Relaxed structures: Fm-3m NdN(100) on F-43m InP(100)

5 cells of NdN(100) on 4 of InP(100), with [031] along [01-1]; the film is strained by +2.3% and +2.3% in the plane and −1.1% along its normal. The learned potential PET-MAD placed the film on the substrate, for up to three pairs of terminations. DFT then relaxed up to 6 Å on each side of the interface, with the rest of the substrate held and the rest of the film rigid, and the same atoms of each slab alone.

The interface (32 In, 45 N, 45 Nd and 32 P atoms), relaxed in r2SCAN+rVV10:
154
Lattice="0 8.3241 0 -8.3241 0 0 0 0 60.48" pbc="T T F"
P -4.158 2.026 7.214
P -8.32 6.188 7.214
In -5.768 2.087 9.037
In -2.56 2.091 9.047
In -1.606 6.25 9.037
In -6.722 6.253 9.047
P -6.248 0.008 10.448
P -2.081 0.005 10.445
P -6.243 4.167 10.445
P -2.086 4.17 10.448
In -0.003 0.025 11.943
In -0.002 4.137 11.939
In -4.165 4.187 11.943
In -4.164 8.3 11.939
P -4.162 2.081 13.408
P 0 2.081 13.408
P -4.162 6.243 13.408
P 0 6.243 13.408
In -6.243 2.081 14.879
In -2.081 2.081 14.879
In -6.243 6.243 14.879
In -2.081 6.243 14.879
P -6.243 0 16.351
P -2.081 0 16.351
P -6.243 4.162 16.351
P -2.081 4.162 16.351
In -4.162 0 17.822
In 0 0 17.822
In -4.162 4.162 17.822
In 0 4.162 17.822
P -4.162 2.081 19.294
P 0 2.081 19.294
P -4.162 6.243 19.294
P 0 6.243 19.294
In -6.243 2.081 20.765
In -2.081 2.081 20.765
In -6.243 6.243 20.765
In -2.081 6.243 20.765
P -6.243 0 22.237
P -2.081 0 22.237
P -6.243 4.162 22.237
P -2.081 4.162 22.237
In -4.162 0 23.708
In 0 0 23.708
In -4.162 4.162 23.708
In 0 4.162 23.708
P -4.162 2.081 25.18
P 0 2.081 25.18
P -4.162 6.243 25.18
P 0 6.243 25.18
In -6.259 2.008 26.63
In -2.075 2.089 26.649
In -6.249 6.276 26.686
In -2.074 6.277 26.686
P -6.302 4.123 28.018
P -2.107 0.034 28.183
P -2.129 4.182 28.15
P -6.388 0.001 28.26
In -4.265 3.513 29.425
In -0.034 3.718 29.527
In -4.245 0.499 29.573
In -0.15 0.759 29.713
P -3.537 6.774 31.122
P -6.933 5.137 31.184
N -0.383 0.129 32.743
Nd -2.832 1.046 32.683
Nd -7.847 2.579 32.697
Nd -4.508 4.183 32.733
Nd -1.221 5.964 32.653
Nd -6.23 7.738 32.667
N -5.503 1.755 32.846
N -2.173 3.423 32.825
N -3.812 6.77 32.831
N -7.168 5.084 32.883
Nd -0.41 0.117 35.209
N -2.889 0.954 35.158
Nd -5.392 1.782 35.237
N -7.917 2.625 35.203
Nd -2.03 3.463 35.222
N -4.583 4.302 35.193
Nd -7.063 5.128 35.232
N -1.248 5.976 35.177
Nd -3.736 6.784 35.208
N -6.24 7.63 35.171
N -0.408 0.126 37.76
Nd -2.905 0.958 37.76
N -5.402 1.791 37.76
Nd -7.9 2.623 37.76
N -2.073 3.456 37.76
Nd -4.57 4.288 37.76
N -7.067 5.12 37.76
Nd -1.24 5.953 37.76
N -3.737 6.785 37.76
Nd -6.235 7.618 37.76
Nd -0.408 0.126 40.305
N -2.905 0.958 40.305
Nd -5.402 1.791 40.305
N -7.9 2.623 40.305
Nd -2.073 3.456 40.305
N -4.57 4.288 40.305
Nd -7.067 5.12 40.305
N -1.24 5.953 40.305
Nd -3.737 6.785 40.305
N -6.235 7.618 40.305
N -0.408 0.126 42.849
Nd -2.905 0.958 42.849
N -5.402 1.791 42.849
Nd -7.9 2.623 42.849
N -2.073 3.456 42.849
Nd -4.57 4.288 42.849
N -7.067 5.12 42.849
Nd -1.24 5.953 42.849
N -3.737 6.785 42.849
Nd -6.235 7.618 42.849
Nd -0.408 0.126 45.394
N -2.905 0.958 45.394
Nd -5.402 1.791 45.394
N -7.9 2.623 45.394
Nd -2.073 3.456 45.394
N -4.57 4.288 45.394
Nd -7.067 5.12 45.394
N -1.24 5.953 45.394
Nd -3.737 6.785 45.394
N -6.235 7.618 45.394
N -0.408 0.126 47.938
Nd -2.905 0.958 47.938
N -5.402 1.791 47.938
Nd -7.9 2.623 47.938
N -2.073 3.456 47.938
Nd -4.57 4.288 47.938
N -7.067 5.12 47.938
Nd -1.24 5.953 47.938
N -3.737 6.785 47.938
Nd -6.235 7.618 47.938
Nd -0.405 0.125 50.562
Nd -5.399 1.79 50.562
Nd -2.07 3.454 50.562
Nd -7.064 5.119 50.562
Nd -3.735 6.784 50.562
N -2.906 0.96 50.653
N -7.901 2.625 50.653
N -4.571 4.289 50.653
N -1.241 5.954 50.653
N -6.236 7.619 50.653
N -0.403 0.119 52.998
N -5.398 1.784 52.998
N -2.068 3.449 52.998
N -7.062 5.114 52.998
N -3.733 6.779 52.998
Nd -2.903 0.957 53.099
Nd -7.898 2.622 53.099
Nd -4.568 4.286 53.099
Nd -1.238 5.951 53.099
Nd -6.233 7.616 53.099

The strained slab of Fm-3m NdN(100) alone (45 N and 45 Nd atoms), relaxed in r2SCAN+rVV10:
90
Lattice="0 8.3241 0 -8.3241 0 0 0 0 33.6" pbc="T T F"
Nd -3.007 0.964 6.687
Nd -8.001 2.628 6.687
Nd -4.672 4.293 6.687
Nd -1.342 5.958 6.687
Nd -6.337 7.623 6.687
N -0.506 0.132 6.766
N -5.5 1.796 6.766
N -2.171 3.461 6.766
N -7.165 5.126 6.766
N -3.836 6.791 6.766
Nd -0.51 0.13 9.15
N -3.005 0.965 9.1
Nd -5.504 1.795 9.15
N -8 2.63 9.1
Nd -2.175 3.459 9.15
N -4.67 4.295 9.1
Nd -7.169 5.124 9.15
N -1.341 5.96 9.1
Nd -3.84 6.789 9.15
N -6.335 7.625 9.1
N -0.509 0.131 11.71
Nd -3.006 0.964 11.71
N -5.503 1.796 11.71
Nd -8.001 2.628 11.71
N -2.174 3.461 11.71
Nd -4.671 4.293 11.71
N -7.168 5.126 11.71
Nd -1.341 5.958 11.71
N -3.839 6.79 11.71
Nd -6.336 7.623 11.71
Nd -0.509 0.131 14.255
N -3.006 0.964 14.255
Nd -5.503 1.796 14.255
N -8.001 2.628 14.255
Nd -2.174 3.461 14.255
N -4.671 4.293 14.255
Nd -7.168 5.126 14.255
N -1.341 5.958 14.255
Nd -3.839 6.79 14.255
N -6.336 7.623 14.255
N -0.509 0.131 16.799
Nd -3.006 0.964 16.799
N -5.503 1.796 16.799
Nd -8.001 2.628 16.799
N -2.174 3.461 16.799
Nd -4.671 4.293 16.799
N -7.168 5.126 16.799
Nd -1.341 5.958 16.799
N -3.839 6.79 16.799
Nd -6.336 7.623 16.799
Nd -0.509 0.131 19.344
N -3.006 0.964 19.344
Nd -5.503 1.796 19.344
N -8.001 2.628 19.344
Nd -2.174 3.461 19.344
N -4.671 4.293 19.344
Nd -7.168 5.126 19.344
N -1.341 5.958 19.344
Nd -3.839 6.79 19.344
N -6.336 7.623 19.344
N -0.509 0.131 21.888
Nd -3.006 0.964 21.888
N -5.503 1.796 21.888
Nd -8.001 2.628 21.888
N -2.174 3.461 21.888
Nd -4.671 4.293 21.888
N -7.168 5.126 21.888
Nd -1.341 5.958 21.888
N -3.839 6.79 21.888
Nd -6.336 7.623 21.888
Nd -0.506 0.13 24.512
Nd -5.5 1.795 24.512
Nd -2.171 3.46 24.512
Nd -7.165 5.125 24.512
Nd -3.836 6.789 24.512
N -3.007 0.965 24.604
N -8.002 2.63 24.604
N -4.672 4.295 24.604
N -1.342 5.959 24.604
N -6.337 7.624 24.604
N -0.504 0.124 26.948
N -5.499 1.789 26.948
N -2.169 3.454 26.948
N -7.164 5.119 26.948
N -3.834 6.784 26.948
Nd -3.004 0.962 27.049
Nd -7.999 2.627 27.049
Nd -4.669 4.292 27.049
Nd -1.339 5.956 27.049
Nd -6.334 7.621 27.049

The interface (32 In, 45 N, 45 Nd and 32 P atoms), relaxed in r2SCAN+rVV10:
154
Lattice="0 8.3241 0 -8.3241 0 0 0 0 57.6" pbc="T T F"
In -0.001 0.005 6.564
In -4.163 4.167 6.564
P -4.161 1.784 6.769
P 0.001 2.387 6.772
P -8.323 5.946 6.769
P -4.161 6.549 6.772
In -6.242 2.08 8.325
In -2.084 2.08 8.325
In -6.247 6.242 8.325
In -2.08 6.242 8.325
P -6.236 4.16 9.813
P -2.088 4.161 9.813
P -6.25 8.323 9.813
P -2.074 8.322 9.813
In -4.162 0 11.276
In 0 0 11.276
In -4.162 4.162 11.276
In 0 4.162 11.276
P -4.162 2.081 12.748
P 0 2.081 12.748
P -4.162 6.243 12.748
P 0 6.243 12.748
In -6.243 2.081 14.219
In -2.081 2.081 14.219
In -6.243 6.243 14.219
In -2.081 6.243 14.219
P -6.243 0 15.691
P -2.081 0 15.691
P -6.243 4.162 15.691
P -2.081 4.162 15.691
In -4.162 0 17.162
In 0 0 17.162
In -4.162 4.162 17.162
In 0 4.162 17.162
P -4.162 2.081 18.634
P 0 2.081 18.634
P -4.162 6.243 18.634
P 0 6.243 18.634
In -6.243 2.081 20.105
In -2.081 2.081 20.105
In -6.243 6.243 20.105
In -2.081 6.243 20.105
P -6.243 0 21.577
P -2.081 0 21.577
P -6.243 4.162 21.577
P -2.081 4.162 21.577
In -4.162 0 23.048
In 0 0 23.048
In -4.162 4.162 23.048
In 0 4.162 23.048
P -8.268 2.084 24.453
P -4.22 2.077 24.452
P -8.287 6.236 24.602
P -4.198 6.249 24.601
In -2.083 2.081 25.766
In -6.243 2.081 25.998
In -2.081 6.242 26.068
In -6.242 6.238 26.225
P -1.652 0.133 27.422
P -2.509 4.028 27.424
P -6.208 0.15 27.698
P -6.28 4.005 27.704
In -3.857 0.912 28.298
In -0.309 3.237 28.299
N -3.8 1.322 30.448
Nd -6.26 2.051 30.429
N -0.36 2.829 30.45
Nd -3.005 3.866 30.449
Nd -1.188 0.269 30.453
Nd -7.876 5.513 30.573
Nd -4.65 6.955 30.57
N -5.3 4.695 30.733
N -2.067 6.237 30.672
N -7.179 7.787 30.732
N -6.254 2.067 32.927
N -1.29 0.442 32.986
Nd -3.718 1.238 32.972
Nd -0.469 2.898 32.97
N -2.892 3.703 32.984
N -7.922 5.347 32.981
Nd -2.098 6.229 33.039
N -4.582 7.122 32.981
Nd -5.456 4.508 33.051
Nd -7.058 7.952 33.057
Nd -1.259 0.405 35.565
N -3.757 1.237 35.565
Nd -6.254 2.07 35.565
N -0.427 2.902 35.565
Nd -2.924 3.735 35.565
N -5.422 4.567 35.565
Nd -7.919 5.399 35.565
N -2.092 6.232 35.565
Nd -4.589 7.064 35.565
N -7.086 7.897 35.565
N -1.259 0.405 38.109
Nd -3.757 1.237 38.109
N -6.254 2.07 38.109
Nd -0.427 2.902 38.109
N -2.924 3.735 38.109
Nd -5.422 4.567 38.109
N -7.919 5.399 38.109
Nd -2.092 6.232 38.109
N -4.589 7.064 38.109
Nd -7.086 7.897 38.109
Nd -1.259 0.405 40.654
N -3.757 1.237 40.654
Nd -6.254 2.07 40.654
N -0.427 2.902 40.654
Nd -2.924 3.735 40.654
N -5.422 4.567 40.654
Nd -7.919 5.399 40.654
N -2.092 6.232 40.654
Nd -4.589 7.064 40.654
N -7.086 7.897 40.654
N -1.259 0.405 43.198
Nd -3.757 1.237 43.198
N -6.254 2.07 43.198
Nd -0.427 2.902 43.198
N -2.924 3.735 43.198
Nd -5.422 4.567 43.198
N -7.919 5.399 43.198
Nd -2.092 6.232 43.198
N -4.589 7.064 43.198
Nd -7.086 7.897 43.198
Nd -1.259 0.405 45.743
N -3.757 1.237 45.743
Nd -6.254 2.07 45.743
N -0.427 2.902 45.743
Nd -2.924 3.735 45.743
N -5.422 4.567 45.743
Nd -7.919 5.399 45.743
N -2.092 6.232 45.743
Nd -4.589 7.064 45.743
N -7.086 7.897 45.743
Nd -3.754 1.236 48.366
Nd -0.424 2.901 48.366
Nd -5.419 4.566 48.366
Nd -2.089 6.231 48.366
Nd -7.083 7.896 48.366
N -1.26 0.406 48.458
N -6.255 2.071 48.458
N -2.925 3.736 48.458
N -7.92 5.401 48.458
N -4.59 7.066 48.458
N -3.752 1.231 50.803
N -0.422 2.896 50.803
N -5.417 4.56 50.803
N -2.087 6.225 50.803
N -7.082 7.89 50.803
Nd -1.258 0.403 50.903
Nd -6.252 2.068 50.903
Nd -2.922 3.733 50.903
Nd -7.917 5.398 50.903
Nd -4.587 7.063 50.903
